Relaxed surfaces of Mn5O8 (R-3m)

Miller indices refer to the conventional cell with roughly a = 5.7 Å, c = 14.5 Å. A slab's termination, or an adsorbate's site, needn't be the most stable one. Unless it was free, the lattice is the bulk crystal's, which may come from another functional.

A (0001) slab with H added as an adsorbate (1 H, 10 Mn and 16 O atoms, net moment 37 μB), relaxed in r2SCAN with the first 14 atoms held:
27
Lattice="5.6956 0 0 -2.8478 4.9325 0 0 0 23.4909" pbc="T T F"
Mn 0 0 6.406
O 1.546 0.892 7.008
O 4.15 0.892 7.008
O 2.848 3.148 7.008
O 0 3.288 7.078
Mn 2.848 0.007 8.046
Mn 1.43 2.463 8.046
Mn 4.265 2.463 8.046
O 2.848 1.644 9.022
O 0 1.762 9.118
O -1.322 4.051 9.118
O 1.322 4.051 9.118
Mn 0 0 10.236
Mn 0 3.288 10.755
O 0 1.517 11.875
O -1.505 4.149 11.938
O 1.506 4.15 11.937
O 2.848 1.628 12.018
Mn 1.382 0.825 12.942
Mn 4.313 0.824 12.942
Mn 2.848 3.267 12.983
O 2.848 4.912 13.954
O 4.127 2.35 14.067
O 1.567 2.351 14.066
O 2.848 0.181 14.198
Mn -0.001 3.202 14.628
H 2.849 0.949 14.797

A (0001) slab (10 Mn and 16 O atoms, net moment 38 μB), relaxed in r2SCAN with the first 14 atoms held:
26
Lattice="5.6956 0 0 -2.8478 4.9325 0 0 0 23.4909" pbc="T T F"
Mn 0 0 6.406
O 1.546 0.892 7.008
O 4.15 0.892 7.008
O 2.848 3.148 7.008
O 0 3.288 7.078
Mn 2.848 0.007 8.046
Mn 1.43 2.463 8.046
Mn 4.265 2.463 8.046
O 2.848 1.644 9.022
O 0 1.762 9.118
O -1.322 4.051 9.118
O 1.322 4.051 9.118
Mn 0 0 10.236
Mn 0 3.288 10.755
O 0 1.526 11.875
O -1.526 4.169 11.874
O 1.527 4.169 11.873
O 2.848 1.643 11.969
Mn 1.43 0.825 12.945
Mn 4.265 0.824 12.945
Mn 2.848 3.279 12.946
O 2.848 4.932 13.913
O 2.848 0.141 13.985
O 1.546 2.396 13.983
O 4.149 2.395 13.984
Mn -0.001 3.288 14.59

A (0001) slab (10 Mn and 16 O atoms, net moment 38 μB), relaxed in HSE06+D4 with the first 14 atoms held:
26
Lattice="5.6956 0 0 -2.8478 4.9325 0 0 0 23.4909" pbc="T T F"
Mn 0 0 6.406
O 1.546 0.892 7.008
O 4.15 0.892 7.008
O 2.848 3.148 7.008
O 0 3.288 7.078
Mn 2.848 0.007 8.046
Mn 1.43 2.463 8.046
Mn 4.265 2.463 8.046
O 2.848 1.644 9.022
O 0 1.762 9.118
O -1.322 4.051 9.118
O 1.322 4.051 9.118
Mn 0 0 10.236
Mn 0 3.288 10.755
O 0 1.515 11.888
O -1.536 4.175 11.888
O 1.536 4.175 11.888
O 2.848 1.644 11.965
Mn 1.431 0.826 12.931
Mn 4.265 0.826 12.931
Mn 2.848 3.28 12.931
O 0 0 13.891
O 2.848 0.156 13.948
O 1.559 2.388 13.948
O 4.136 2.388 13.948
Mn 0 3.288 14.558

A (0001) slab with H added as an adsorbate (1 H, 10 Mn and 16 O atoms, net moment 37 μB), relaxed in HSE06+D4 with the first 14 atoms held:
27
Lattice="5.6956 0 0 -2.8478 4.9325 0 0 0 23.4909" pbc="T T F"
Mn 0 0 6.406
O 1.546 0.892 7.008
O 4.15 0.892 7.008
O 2.848 3.148 7.008
O 0 3.288 7.078
Mn 2.848 0.007 8.046
Mn 1.43 2.463 8.046
Mn 4.265 2.463 8.046
O 2.848 1.644 9.022
O 0 1.762 9.118
O -1.322 4.051 9.118
O 1.322 4.051 9.118
Mn 0 0 10.236
Mn 0 3.288 10.755
O 0.028 1.511 11.856
O -1.511 4.155 11.938
O 1.525 4.151 11.913
O 2.787 1.659 11.987
Mn 1.363 0.84 12.901
Mn 4.281 0.822 12.916
Mn 2.83 3.273 12.952
O -2.819 4.909 13.915
O 1.537 2.369 13.999
O 4.079 2.355 14.025
O 2.802 0.204 14.159
Mn -0.044 3.223 14.571
H 2.833 0.974 14.746
